Relaxed structures: P21/m HfS3(001) on Pa-3 MgSe2(110)

3 cells of HfS3(001) on 1 of MgSe2(110), with [1-10] along [001]; the film is strained by +3.6% and +3.2% in the plane and −1.8% along its normal. The learned potential PET-MAD placed the film on the substrate, for up to three pairs of terminations. DFT then relaxed up to 6 Å on each side of the interface, with the rest of the substrate held and the rest of the film rigid, and the same atoms of each slab alone.

The interface (18 Hf, 16 Mg, 54 S and 32 Se atoms), relaxed in r2SCAN+rVV10:
120
Lattice="6.4411 0 0 0 9.1091 0 0 0 57.6" pbc="T T F"
Se 5.458 2.262 7.196
Se 5.722 5.902 8.134
Se 0.795 7.771 8.199
Mg 3.246 2.304 8.54
Mg 3.304 6.923 8.617
Se 0.571 2.331 9.021
Se 3.967 0.098 9.607
Mg 6.397 4.597 10.405
Mg 0.112 9.101 10.45
Se 3.917 3.616 10.647
Se 2.466 5.49 10.574
Se 2.553 9.108 11.546
Se 5.768 6.844 11.812
Se 5.755 1.307 12.805
Mg 3.22 2.277 12.805
Se 0.686 3.248 12.805
Mg 3.22 6.832 12.805
Se 0.686 6.832 13.775
Se 3.907 4.554 14.111
Mg 0 0 15.082
Se 2.534 0.97 15.082
Mg 0 4.554 15.082
Se 3.907 8.139 15.082
Se 2.534 4.554 16.052
Se 5.755 2.277 16.389
Mg 3.22 2.277 17.359
Se 5.755 5.862 17.359
Mg 3.22 6.832 17.359
Se 0.686 7.802 17.359
Se 0.686 2.277 18.329
Se 3.907 0 18.666
Mg 0.015 0.007 19.611
Se 3.9 3.577 19.648
Mg 6.433 4.576 19.586
Se 2.55 5.532 19.666
Se 2.548 9.107 20.614
Se 5.789 6.865 20.874
Se 0.685 3.231 21.798
Se 5.723 1.323 21.887
Mg 3.191 2.248 21.967
Mg 3.349 6.868 21.965
Se 0.735 6.733 22.833
Se 3.884 4.526 23.285
Mg 0.007 4.529 23.928
Mg 0.084 9.002 23.896
Se 2.504 0.944 24.217
Se 4.004 8.185 24.229
Se 2.298 4.766 25.035
S 6.358 4.471 27.186
S 0.409 8.663 27.242
S 4.249 1.443 27.282
S 2.128 7.495 27.321
S 2.517 2.572 27.41
S 4.676 5.684 27.359
Hf 2.35 0.479 28.837
Hf 4.466 3.517 28.823
Hf 0.195 6.569 28.807
S 0.185 2.008 29.688
S 2.329 5.044 29.688
S 4.486 8.082 29.692
S 5.568 5.041 30.62
S 1.243 8.08 30.633
S 3.419 2.005 30.652
Hf 5.553 0.489 31.508
Hf 1.259 3.525 31.508
Hf 3.406 6.562 31.508
S 1.026 1.405 33.024
S 5.785 2.621 33.021
S 3.173 4.441 33.024
S 1.491 5.657 33.021
S 5.32 7.478 33.024
S 3.638 8.694 33.021
S 3.251 2.102 36.048
S 5.398 5.138 36.048
S 1.104 8.175 36.048
S 5.86 0.279 36.064
S 1.566 3.315 36.064
S 3.713 6.352 36.064
Hf 1.339 1.187 37.573
Hf 3.486 4.223 37.573
Hf 5.633 7.259 37.573
S 5.636 2.708 38.452
S 1.342 5.744 38.452
S 3.489 8.781 38.452
S 2.414 2.705 39.388
S 4.561 5.742 39.388
S 0.267 8.778 39.388
Hf 4.56 1.191 40.27
Hf 0.266 4.228 40.27
Hf 2.413 7.264 40.27
S 2.645 0.287 41.783
S 0.033 2.107 41.786
S 4.792 3.323 41.783
S 2.18 5.143 41.786
S 0.498 6.359 41.783
S 4.327 8.18 41.786
S 4.867 0.981 44.826
S 2.258 2.804 44.81
S 0.573 4.018 44.826
S 4.405 5.84 44.81
S 2.72 7.054 44.826
S 0.111 8.877 44.81
Hf 0.346 1.889 46.335
Hf 2.493 4.925 46.335
Hf 4.64 7.961 46.335
S 2.494 0.369 47.207
S 4.641 3.405 47.207
S 0.347 6.442 47.207
S 5.715 0.369 48.142
S 1.421 3.405 48.142
S 3.568 6.442 48.142
Hf 3.564 1.891 49.018
Hf 5.711 4.928 49.018
Hf 1.417 7.964 49.018
S 1.643 0.979 50.529
S 5.479 2.81 50.539
S 3.79 4.015 50.529
S 1.185 5.846 50.539
S 5.937 7.051 50.529
S 3.332 8.882 50.539

The strained slab of P21/m HfS3(001) alone (18 Hf and 54 S atoms), relaxed in r2SCAN+rVV10:
72
Lattice="6.4411 0 0 0 9.1091 0 0 0 38.4" pbc="T T F"
S 4.241 1.436 7.573
S 2.544 2.639 7.576
S 6.388 4.473 7.573
S 4.691 5.675 7.576
S 2.095 7.509 7.574
S 0.397 8.711 7.575
Hf 2.32 0.518 9.095
Hf 4.467 3.555 9.095
Hf 0.173 6.591 9.094
S 0.174 2.036 9.971
S 2.321 5.072 9.971
S 4.468 8.108 9.971
S 3.395 2.036 10.911
S 5.542 5.072 10.911
S 1.248 8.109 10.911
Hf 5.542 0.516 11.787
Hf 1.248 3.552 11.787
Hf 3.395 6.588 11.787
S 1.014 1.431 13.304
S 5.774 2.647 13.301
S 3.162 4.468 13.304
S 1.48 5.684 13.301
S 5.309 7.504 13.304
S 3.627 8.72 13.301
S 5.848 0.306 16.344
S 3.239 2.129 16.328
S 1.554 3.342 16.344
S 5.386 5.165 16.328
S 3.701 6.378 16.344
S 1.092 8.201 16.328
Hf 1.327 1.213 17.852
Hf 3.474 4.25 17.852
Hf 5.621 7.286 17.852
S 5.624 2.735 18.731
S 1.33 5.771 18.731
S 3.477 8.807 18.731
S 2.403 2.732 19.668
S 4.55 5.768 19.668
S 0.256 8.805 19.668
Hf 4.549 1.218 20.549
Hf 0.255 4.254 20.549
Hf 2.402 7.291 20.549
S 2.633 0.313 22.063
S 0.021 2.134 22.066
S 4.78 3.35 22.063
S 2.168 5.17 22.066
S 0.486 6.386 22.063
S 4.315 8.207 22.066
S 4.855 1.008 25.106
S 2.246 2.831 25.09
S 0.561 4.044 25.106
S 4.393 5.867 25.09
S 2.708 7.081 25.106
S 0.099 8.903 25.09
Hf 0.334 1.915 26.614
Hf 2.481 4.952 26.614
Hf 4.628 7.988 26.614
S 2.483 0.396 27.487
S 4.63 3.432 27.487
S 0.336 6.468 27.487
S 5.703 0.396 28.422
S 1.409 3.432 28.422
S 3.556 6.469 28.422
Hf 3.552 1.918 29.298
Hf 5.699 4.954 29.298
Hf 1.405 7.991 29.298
S 1.631 1.005 30.808
S 5.468 2.836 30.818
S 3.778 4.042 30.808
S 1.174 5.873 30.818
S 5.925 7.078 30.808
S 3.321 8.909 30.818
